Relaxed crystal structures

LaHfSbO6 (R-3m), relaxed in r2SCAN+rVV10:
{"group": "R-3m", "cell": {"a": 5.687, "c": 27.335}, "sites": [["La", "6c", 0, 0, 0.1225], ["Hf", "6c", 0, 0, 0.258], ["Sb", "3a", 0, 0, 0], ["Sb", "3b", 0, 0, 0.5], ["O", "18h", 0.1524, 0.8476, 0.9544], ["O", "18h", 0.1609, 0.8391, 0.2036]]}

LaHfSbO6 (Pna21), relaxed in r2SCAN+rVV10:
{"group": "Pna2_1", "cell": {"a": 11.22, "b": 5.548, "c": 7.688}, "sites": [["La", "4a", 0.04, 0.5408, 0.25], ["Hf", "4a", 0.1475, 0.0476, 0.9966], ["Sb", "4a", 0.1393, 0.0459, 0.5033], ["O", "4a", 0.9721, 0.2328, 0.0381], ["O", "4a", 0.9809, 0.2247, 0.4643], ["O", "4a", 0.2085, 0.3884, 0.0553], ["O", "4a", 0.2077, 0.3603, 0.4376], ["O", "4a", 0.1441, 0.9437, 0.2567], ["O", "4a", 0.1224, 0.1568, 0.744]]}

LaHfSbO6 (P21/c), relaxed in r2SCAN+rVV10:
{"group": "P2_1/n", "cell": {"a": 5.779, "b": 5.405, "c": 15.347, "beta": 89.74}, "sites": [["La", "4e", 0.2217, 0.7539, -0.0001], ["Hf", "4e", 0.3233, 0.3202, 0.1685], ["Sb", "4e", 0.6672, 0.811, 0.1713], ["O", "4e", 0.1033, 0.4053, 0.0814], ["O", "4e", 0.9146, 0.9163, 0.0974], ["O", "4e", 0.4511, 1.0239, 0.1001], ["O", "4e", 0.5723, 0.5309, 0.0968], ["O", "4e", 0.116, 0.1686, 0.2644], ["O", "4e", 0.8677, 0.6309, 0.2553]]}

LaHfSbO6 (C2), relaxed in r2SCAN+rVV10:
{"group": "C2", "cell": {"a": 11.681, "b": 9.116, "c": 5.443, "beta": 120.29}, "sites": [["La", "2a", 0, 0.203, 0], ["La", "2b", 0, 0.8031, 0.5], ["Hf", "4c", 0.2716, 0.0832, 0.7358], ["Sb", "4c", 0.2612, 0.9199, 0.2265], ["O", "4c", 0.1431, 0.0469, 0.8966], ["O", "4c", 0.1399, 0.9584, 0.382], ["O", "4c", 0.1365, 0.4139, -0.0256], ["O", "4c", 0.1359, 0.5808, 0.5032], ["O", "4c", 0.1447, 0.2609, 0.5044], ["O", "4c", 0.1389, 0.7554, 0.0006]]}

LaHfSbO6 (P21/m), relaxed in r2SCAN+rVV10:
{"group": "P2_1/m", "cell": {"a": 5.598, "b": 5.583, "c": 8.102, "beta": 90.01}, "sites": [["La", "2e", 0.2396, 0.25, 0], ["Hf", "2e", 0.7478, 0.25, 0.7217], ["Sb", "2e", 0.7478, 0.25, 0.2518], ["O", "2e", 0.7086, 0.25, 0.4849], ["O", "2e", 0.7887, 0.25, 0.0018], ["O", "4f", 0.0039, 0.5032, 0.7641], ["O", "4f", 0.4966, 0.5034, 0.798]]}

LaHfSbO6 (P2/c), relaxed in r2SCAN+rVV10:
{"group": "P2/c", "cell": {"a": 7.622, "b": 5.575, "c": 11.21, "beta": 97.87}, "sites": [["La", "2e", 0, 0.7823, 0.25], ["La", "2f", 0.5, 0.7032, 0.25], ["Hf", "4g", 0.2418, 0.2141, 0.0976], ["Sb", "4g", 0.2569, 0.2761, 0.3928], ["O", "4g", 0.1754, 0.5886, 0.4481], ["O", "4g", 0.5066, 0.3618, 0.3902], ["O", "4g", 0.2886, 0.0145, 0.2754], ["O", "4g", 0.3182, 0.1232, 0.5515], ["O", "4g", 0.0195, 0.13, 0.3887], ["O", "4g", 0.2146, 0.464, 0.2321]]}

LaYTeO6 (P2/c), relaxed in r2SCAN+rVV10:
{"group": "P2/c", "cell": {"a": 7.782, "b": 5.623, "c": 11.403, "beta": 102.11}, "sites": [["La", "2e", 0, 0.7515, 0.25], ["La", "2f", 0.5, 0.6888, 0.25], ["Y", "4g", 0.2218, 0.1908, 0.0803], ["Te", "4g", 0.2691, 0.2603, 0.387], ["O", "4g", 0.1679, 0.5426, 0.4384], ["O", "4g", 0.502, 0.3575, 0.3874], ["O", "4g", 0.291, -0.0061, 0.2788], ["O", "4g", 0.35, 0.147, 0.5474], ["O", "4g", 0.0556, 0.0816, 0.3979], ["O", "4g", 0.2067, 0.4376, 0.2322]]}

LaHfSbO6 (P21/c), relaxed in r2SCAN+rVV10:
{"group": "P2_1/n", "cell": {"a": 5.555, "b": 11.215, "c": 7.693, "beta": 90.28}, "sites": [["La", "4e", 0.5408, 0.0411, 0.2439], ["Hf", "4e", 0.0449, 0.1441, 0.9943], ["Sb", "4e", 0.0496, 0.1404, 0.5014], ["O", "4e", 0.2345, 0.9775, 0.0339], ["O", "4e", 0.2234, 0.976, 0.4608], ["O", "4e", 0.3834, 0.2123, 0.0558], ["O", "4e", 0.3672, 0.2034, 0.4391], ["O", "4e", 0.9454, 0.1433, 0.2562], ["O", "4e", 0.1574, 0.1213, 0.7421]]}

LaHfSbO6 (P21/m), relaxed in r2SCAN+rVV10:
{"group": "P2_1/m", "cell": {"a": 11.217, "b": 7.688, "c": 5.574, "beta": 90.14}, "sites": [["La", "2e", 0.0376, 0.25, 0.5509], ["La", "2e", 0.5436, 0.25, 0.9634], ["Hf", "4f", 0.1414, 0.9979, 0.0443], ["Sb", "4f", 0.6417, 0.9958, 0.4495], ["O", "4f", 0.9795, 0.0404, 0.2323], ["O", "4f", 0.4752, 0.0348, 0.2787], ["O", "4f", 0.2159, 0.0605, 0.3826], ["O", "4f", 0.6992, 0.0574, 0.1327], ["O", "2e", 0.1492, 0.25, 0.9274], ["O", "2e", 0.639, 0.25, 0.553], ["O", "2e", 0.1276, 0.75, 0.163], ["O", "2e", 0.6149, 0.75, 0.3421]]}

LaHfSbO6 (P-1), relaxed in r2SCAN+rVV10:
{"group": "P-1", "cell": {"a": 6.876, "b": 5.585, "c": 7.688, "alpha": 69.48, "beta": 117.14, "gamma": 113.1}, "sites": [["La", "2i", 0.2449, 0.5386, 0.2454], ["Hf", "2i", 0.1568, 0.1186, 0.8595], ["Sb", "2i", 0.3475, 0.8229, 0.6366], ["O", "2i", 0.0508, 0.2492, 0.0124], ["O", "2i", 0.1065, 0.742, 0.3824], ["O", "2i", 0.1279, 0.8347, 0.7254], ["O", "2i", 0.375, 0.4587, 0.7647], ["O", "2i", 0.4104, 0.0287, 0.1316], ["O", "2i", 0.4356, 0.1971, 0.4821]]}

LaHfSbO6 (C2/c), relaxed in r2SCAN+rVV10:
{"group": "C2/c", "cell": {"a": 7.934, "b": 8.052, "c": 7.922, "beta": 90.06}, "sites": [["La", "4e", 0, 0.0044, 0.25], ["Hf", "4c", 0.25, 0.25, 0], ["Sb", "4d", 0.25, 0.25, 0.5], ["O", "8f", 0.0053, 0.2389, 0.543], ["O", "8f", 0.2064, 0.2452, 0.2558], ["O", "8f", 0.2208, 0.0051, 0.5002]]}

LaHfTaO6 (P21/c), relaxed in r2SCAN+rVV10:
{"group": "P2_1/n", "cell": {"a": 5.508, "b": 11.275, "c": 7.7, "beta": 90.22}, "sites": [["La", "4e", 0.5417, 0.0395, 0.2498], ["Hf", "4e", 0.0405, 0.1429, 0.9939], ["Ta", "4e", 0.0433, 0.1439, 0.5032], ["O", "4e", 0.2357, 0.978, 0.0357], ["O", "4e", 0.2239, 0.9742, 0.4617], ["O", "4e", 0.3808, 0.2135, 0.0599], ["O", "4e", 0.3658, 0.2031, 0.4388], ["O", "4e", 0.9443, 0.1442, 0.2561], ["O", "4e", 0.1578, 0.1211, 0.7431]]}

LaHfTaO6 (P21/m), relaxed in r2SCAN+rVV10:
{"group": "P2_1/m", "cell": {"a": 5.594, "b": 5.578, "c": 8.131, "beta": 90.1}, "sites": [["La", "2e", 0.239, 0.25, -0.0005], ["Hf", "2e", 0.7457, 0.25, 0.732], ["Ta", "2e", 0.7489, 0.25, 0.2634], ["O", "2e", 0.6928, 0.25, 0.4891], ["O", "2e", 0.8042, 0.25, -0.0011], ["O", "4f", 0.0065, 0.5042, 0.7548], ["O", "4f", 0.4955, 0.5051, 0.8035]]}
